Relaxed structures: Fm-3m TiN(100) on P-3m1 SrMg2N2(0001)

6 cells of TiN(100) on 5 of SrMg2N2(0001), with [01-1] along [1-100]; the film is strained by +4.2% and +0.3% in the plane and −0.7% along its normal. The learned potential PET-MAD placed the film on the substrate, for up to three pairs of terminations. DFT then relaxed up to 6 Å on each side of the interface, with the rest of the substrate held and the rest of the film rigid, and the same atoms of each slab alone.

The interface (30 Mg, 66 N, 15 Sr and 36 Ti atoms), relaxed in r2SCAN+rVV10:
147
Lattice="0 6.24 0 -9.0067 -3.12 0 0 0 43.2" pbc="T T F"
Mg -7.206 -2.079 6.528
Mg -5.405 1.041 6.528
Mg -1.802 1.041 6.528
Mg -3.603 4.161 6.528
Mg -0.001 4.161 6.528
N -5.404 -1.041 7.112
N -7.206 2.079 7.112
N -3.603 2.079 7.112
N 0 2.079 7.112
N -1.802 5.199 7.112
Sr -8.998 -3.114 8.882
Sr -7.196 0.006 8.882
Sr -3.594 0.006 8.882
Sr -5.395 3.126 8.882
Sr -1.792 3.126 8.882
N -7.203 -2.08 10.672
N -9.005 1.04 10.672
N -5.402 1.04 10.672
N -1.799 1.04 10.672
N -3.601 4.16 10.672
Mg -5.404 -1.04 11.222
Mg -7.205 2.08 11.222
Mg -3.603 2.08 11.222
Mg 0 2.08 11.222
Mg -1.801 5.2 11.222
Mg -7.205 -2.08 12.876
Mg -5.404 1.04 12.876
Mg -1.801 1.04 12.876
Mg -3.603 4.16 12.876
Mg 0 4.16 12.876
N -5.404 -1.04 13.437
N -7.205 2.08 13.437
N -3.603 2.08 13.437
N 0 2.08 13.437
N -1.801 5.2 13.437
Sr -7.205 0 15.216
Sr -3.603 0 15.216
Sr 0 0 15.216
Sr -5.404 3.12 15.216
Sr -1.801 3.12 15.216
N -7.205 -2.08 16.995
N -5.404 1.04 16.995
N -1.801 1.04 16.995
N -3.603 4.16 16.995
N 0 4.16 16.995
Mg -5.404 -1.04 17.556
Mg -7.205 2.08 17.556
Mg -3.603 2.08 17.556
Mg 0 2.08 17.556
Mg -1.801 5.2 17.556
Mg -7.205 -2.078 19.217
Mg -5.413 1.046 19.212
Mg -1.792 1.046 19.212
Mg -3.602 4.144 19.218
Mg -0.001 4.162 19.217
N -5.397 -1.045 19.773
N -7.2 2.087 19.775
N -3.603 2.071 19.792
N -0.005 2.087 19.775
N -1.808 5.195 19.774
Sr -3.602 0.036 21.476
Sr -7.186 0.009 21.555
Sr -0.018 0.009 21.554
Sr -5.456 3.105 21.587
Sr -1.75 3.106 21.59
N -5.411 1.007 23.16
N -1.796 1.006 23.159
N -7.126 -2.078 23.299
N -0.075 4.161 23.3
Mg -3.606 1.959 23.897
N -3.598 4.067 23.894
Mg -8.831 -0.968 23.952
Mg -5.408 -0.94 23.983
Mg -7.377 2.152 23.954
Mg -1.79 5.301 23.984
Ti -3.595 3.928 25.876
N -8.143 -0.805 26.097
N -5.116 -0.786 26.113
N -8.048 2.314 26.094
N -5.069 2.304 26.146
N -2.116 2.303 26.145
N -2.068 5.452 26.115
Ti -6.547 0.761 26.325
Ti -0.635 0.758 26.327
Ti -6.633 3.887 26.259
Ti -0.556 3.88 26.258
Ti -3.589 0.742 26.37
N -6.612 3.877 28.248
N -3.593 3.894 28.214
N -0.574 3.886 28.247
Ti -5.091 -0.862 28.279
Ti -8.109 -0.8 28.265
N -6.574 0.768 28.262
N -3.593 0.765 28.281
N -0.611 0.759 28.263
Ti -8.083 2.319 28.264
Ti -5.053 2.409 28.269
Ti -2.115 2.4 28.268
Ti -2.11 5.367 28.281
Ti -6.61 0.755 30.32
Ti -3.593 0.764 30.331
Ti -0.574 0.772 30.32
Ti -6.582 3.895 30.325
Ti -0.603 3.878 30.326
N -8.097 -0.794 30.366
N -5.089 -0.792 30.367
N -8.096 2.325 30.367
N -5.093 2.325 30.366
N -2.097 2.325 30.366
Ti -3.594 3.89 30.364
N -2.092 5.446 30.367
Ti -8.097 -0.794 32.449
Ti -5.095 -0.794 32.449
N -6.593 0.765 32.425
N -3.591 0.765 32.425
N -0.589 0.765 32.425
Ti -8.097 2.326 32.449
Ti -5.095 2.326 32.449
Ti -2.093 2.326 32.449
N -6.593 3.885 32.425
N -3.591 3.885 32.425
N -0.589 3.885 32.425
Ti -2.093 5.446 32.449
N -8.094 -0.796 34.536
N -5.092 -0.796 34.536
Ti -6.595 0.764 34.517
Ti -3.592 0.764 34.517
Ti -0.59 0.764 34.517
N -8.094 2.324 34.536
N -5.092 2.324 34.536
N -2.09 2.324 34.536
Ti -6.595 3.884 34.517
Ti -3.592 3.884 34.517
Ti -0.59 3.884 34.517
N -2.09 5.444 34.536
Ti -8.094 -0.797 36.495
Ti -5.092 -0.797 36.495
Ti -8.094 2.323 36.495
Ti -5.092 2.323 36.495
Ti -2.09 2.323 36.495
Ti -2.09 5.443 36.495
N -6.591 0.766 36.654
N -3.589 0.766 36.654
N -0.587 0.766 36.654
N -6.591 3.886 36.654
N -3.589 3.886 36.654
N -0.587 3.886 36.654

The strained slab of Fm-3m TiN(100) alone (36 N and 36 Ti atoms), relaxed in r2SCAN+rVV10:
72
Lattice="0 6.24 0 -9.0067 -3.12 0 0 0 24" pbc="T T F"
N -8.094 -0.792 6.746
N -5.092 -0.793 6.746
N -8.094 2.326 6.746
N -5.092 2.327 6.746
N -2.09 2.328 6.746
N -2.09 5.446 6.746
Ti -6.594 0.766 6.899
Ti -3.592 0.767 6.899
Ti -0.589 0.767 6.899
Ti -6.593 3.887 6.899
Ti -3.59 3.886 6.899
Ti -0.589 3.887 6.9
Ti -8.094 -0.795 8.894
Ti -5.092 -0.793 8.894
N -6.594 0.767 8.857
N -3.591 0.767 8.857
N -0.589 0.767 8.857
Ti -8.094 2.329 8.894
Ti -5.092 2.327 8.894
Ti -2.09 2.325 8.894
N -6.592 3.887 8.857
N -3.59 3.887 8.856
N -0.589 3.887 8.856
Ti -2.09 5.449 8.894
Ti -6.592 0.767 10.946
Ti -3.59 0.767 10.945
Ti -0.589 0.767 10.945
Ti -6.593 3.887 10.945
Ti -3.591 3.887 10.946
Ti -0.589 3.887 10.946
N -8.094 -0.793 10.983
N -5.092 -0.793 10.983
N -8.094 2.326 10.983
N -5.092 2.327 10.983
N -2.09 2.327 10.983
N -2.09 5.447 10.983
N -6.592 0.767 13.037
N -3.589 0.767 13.037
N -0.587 0.767 13.037
N -6.592 3.887 13.037
N -3.589 3.887 13.037
N -0.587 3.887 13.037
Ti -8.095 -0.792 13.06
Ti -5.093 -0.792 13.06
Ti -8.095 2.328 13.06
Ti -5.093 2.328 13.06
Ti -2.091 2.328 13.06
Ti -2.091 5.448 13.06
N -8.093 -0.794 15.148
N -5.09 -0.794 15.148
Ti -6.593 0.766 15.128
Ti -3.591 0.766 15.128
Ti -0.589 0.766 15.128
N -8.093 2.326 15.148
N -5.09 2.326 15.148
N -2.088 2.326 15.148
Ti -6.593 3.886 15.128
Ti -3.591 3.886 15.128
Ti -0.589 3.886 15.128
N -2.088 5.446 15.148
Ti -8.093 -0.795 17.107
Ti -5.09 -0.795 17.107
Ti -8.093 2.325 17.107
Ti -5.09 2.325 17.107
Ti -2.088 2.325 17.107
Ti -2.088 5.445 17.107
N -6.59 0.768 17.265
N -3.587 0.768 17.265
N -0.585 0.768 17.265
N -6.59 3.888 17.265
N -3.587 3.888 17.265
N -0.585 3.888 17.265
